Relaxed surfaces of VS4I (C2/c)

Miller indices refer to the conventional cell with roughly a = 10.8 Å, b = 10.2 Å, c = 12.2 Å, beta = 91.5°. A slab's termination, or an adsorbate's site, needn't be the most stable one. Unless it was free, the lattice is the bulk crystal's, which may come from another functional.

A (010) slab (8 I, 32 S and 8 V atoms), relaxed in r2SCAN:
48
Lattice="10.8808 0 0 0.0202 12.0208 0 0 0 23.8086" pbc="T T F"
S 10.657 5.972 7.435
S 0.245 11.984 7.434
S 9.274 2.866 8.337
S 1.603 3.065 8.331
S 1.622 8.871 8.328
S 9.294 9.08 8.337
I 5.402 4.7 8.727
S 9.113 5.978 8.735
I 5.503 10.711 8.738
S 1.795 11.983 8.726
I 5.428 1.707 9.196
I 5.471 7.716 9.197
V 10.868 1.442 9.335
V 0.015 4.489 9.334
V 0.027 7.453 9.334
V 10.891 10.499 9.332
S 1.826 5.963 9.917
S 9.088 11.979 9.925
S 1.605 2.842 10.343
S 9.279 3.091 10.349
S 9.3 8.857 10.349
S 1.627 9.096 10.34
S 0.285 5.968 11.222
S 10.635 11.977 11.223
S 5.184 5.967 12.586
S 5.736 11.978 12.587
S 3.85 2.847 13.459
S 7.057 3.086 13.468
S 7.055 8.852 13.466
S 3.849 9.101 13.459
S 3.638 5.969 13.883
S 7.276 11.973 13.892
V 5.458 1.442 14.474
V 5.44 4.489 14.476
V 5.438 7.453 14.473
V 5.466 10.499 14.475
I 0.02 1.706 14.611
I 10.878 7.718 14.613
I 0.052 4.7 15.07
S 7.225 5.973 15.082
I 10.853 10.71 15.081
S 3.683 11.989 15.073
S 7.052 2.861 15.48
S 3.843 3.07 15.472
S 3.844 8.877 15.471
S 7.054 9.075 15.478
S 5.675 5.973 16.375
S 5.227 11.983 16.373

A (011) slab (12 I, 48 S and 12 V atoms), relaxed in r2SCAN with the first 31 atoms held:
72
Lattice="10.8808 0 0 0.0202 16.2498 0 0 0 26.7445" pbc="T T F"
S 5.196 2.036 11.324
S 0.275 10.168 11.331
S 9.294 5.918 11.375
S 7.067 14.027 11.376
S 1.617 6.072 11.515
S 3.864 14.198 11.531
I 5.277 7.748 11.74
V 0.021 7.798 11.725
V 5.471 15.917 11.731
I 10.728 15.928 11.68
S 3.658 1.16 12.293
S 1.813 9.287 12.295
S 7.243 0.375 13.159
S 9.108 8.498 13.158
V 5.45 1.867 13.721
V 0.019 9.987 13.727
I 5.644 10.037 13.712
I 0.193 1.857 13.772
S 7.057 3.587 13.921
S 9.304 11.713 13.937
S 3.854 3.758 14.076
S 10.646 7.617 14.122
S 1.627 11.867 14.077
S 5.725 15.749 14.128
S 3.854 2.239 15.419
S 5.715 6.489 15.375
S 1.627 10.348 15.42
S 10.656 14.607 15.369
S 7.057 2.394 15.559
S 9.304 10.519 15.576
I 5.287 12.249 15.724
S 5.144 10.845 6.011
S 0.095 2.618 6.079
S 10.756 5.988 7.317
S 5.564 14.117 7.333
V 5.702 11.719 7.749
V 10.519 3.6 7.788
S 8.978 5.225 7.939
S 7.317 13.281 7.932
I 7.844 10.124 8.292
I 8.277 2.17 8.463
S 1.67 4.026 8.885
S 3.727 12.178 8.912
V 10.885 5.66 9.686
V 5.453 13.773 9.695
S 1.65 7.301 9.905
I 10.749 13.766 9.909
S 3.825 15.43 9.924
I 5.474 5.594 9.979
S 0.199 3.29 10.077
S 9.261 7.478 10.078
S 5.21 11.411 10.072
S 7.093 15.574 10.066
I 0.058 4.13 15.808
V 5.47 4.12 15.772
V 0.018 12.236 15.776
S 7.287 5.658 16.351
S 9.087 13.785 16.357
S 3.648 4.708 17.332
S 1.838 12.816 17.349
I 5.069 14.416 17.605
V 5.431 6.096 17.684
I 0.245 6.255 17.7
V 0.077 14.228 17.676
S 5.284 3.774 18.114
S 4.015 7.861 18.107
S 0.185 11.901 18.12
S 1.529 15.969 18.063
S 10.418 0.138 18.453
S 5.995 8.236 18.486
S 6.518 6.608 19.63
S 9.893 14.783 19.622
